Relaxed surfaces of NbSi2 (P6222)

Miller indices refer to the conventional cell with roughly a = 4.8 Å, c = 6.6 Å. A slab's termination, or an adsorbate's site, needn't be the most stable one. Unless it was free, the lattice is the bulk crystal's, which may come from another functional.

A (11-21) slab with CO added as an adsorbate (CNb12OSi24), relaxed in RPBE with the first 18 atoms held:
38
Lattice="8.2134 0 0 3.9434 7.2049 0 0 0 22.4563" pbc="T T F"
Si 7.87 5.504 6.198
Si 2.339 0.688 6.341
Nb 9.263 3.074 6.338
Si 4.735 5.833 6.531
Si 7.424 1.262 6.607
Nb 6.148 3.593 6.648
Si 3.6 2.859 6.902
Si 10.332 5.308 6.872
Nb 4.95 0.522 7.048
Si 1.094 1.417 8.421
Si 7.835 3.901 8.543
Nb 6.443 6.263 8.511
Nb 11.426 6.746 8.739
Si 4.688 4.313 8.781
Si 6.06 2.052 8.86
Si 3.598 1.391 9.163
Nb 2.146 3.712 9.189
Si 8.947 6.101 9.249
Si 6.45 4.617 10.708
Nb 7.864 2.226 10.763
Si 4.941 7.044 10.787
Si 3.177 5.203 11.1
Si 6.118 0.293 11.178
Nb 4.678 2.758 11.214
Si 8.916 4.554 11.403
Nb 7.514 6.894 11.438
Si 2.164 2.037 11.551
Nb 5.062 5.45 12.907
Si 7.932 0.525 13.036
Si 6.476 3.062 13.044
Si 3.214 3.644 13.35
Nb 9.999 5.879 13.309
Si 4.77 0.985 13.425
Si 2.228 0.599 13.632
Nb 8.931 2.863 13.697
Si 7.497 5.302 13.769
C 8.167 2.021 15.501
O 7.745 1.568 16.484

A (11-21) slab with CO added as an adsorbate (CNb12OSi24), relaxed in RPBE with the first 18 atoms held:
38
Lattice="8.2134 0 0 3.9434 7.2049 0 0 0 22.4563" pbc="T T F"
Si 7.87 5.504 6.198
Si 2.339 0.688 6.341
Nb 9.263 3.074 6.338
Si 4.735 5.833 6.531
Si 7.424 1.262 6.607
Nb 6.148 3.593 6.648
Si 3.6 2.859 6.902
Si 10.332 5.308 6.872
Nb 4.95 0.522 7.048
Si 1.094 1.417 8.421
Si 7.835 3.901 8.543
Nb 6.443 6.263 8.511
Nb 11.426 6.746 8.739
Si 4.688 4.313 8.781
Si 6.06 2.052 8.86
Si 3.598 1.391 9.163
Nb 2.146 3.712 9.189
Si 8.947 6.101 9.249
Nb 7.876 2.246 10.746
Si 6.463 4.61 10.692
Si 4.948 7.053 10.794
Si 3.175 5.219 11.113
Si 6.102 0.311 11.161
Nb 4.688 2.748 11.216
Si 8.918 4.545 11.426
Nb 7.516 6.898 11.448
Si 2.163 2.065 11.504
Si 7.906 0.648 12.95
Nb 5.002 5.46 13.019
Si 6.5 3.029 13.067
Si 3.237 3.525 13.343
Si 4.74 0.99 13.445
Nb 10.017 5.91 13.377
Si 2.219 0.646 13.621
Nb 8.971 2.915 13.606
Si 7.514 5.274 13.725
C 3.858 5.648 14.729
O 11.198 5.851 15.544
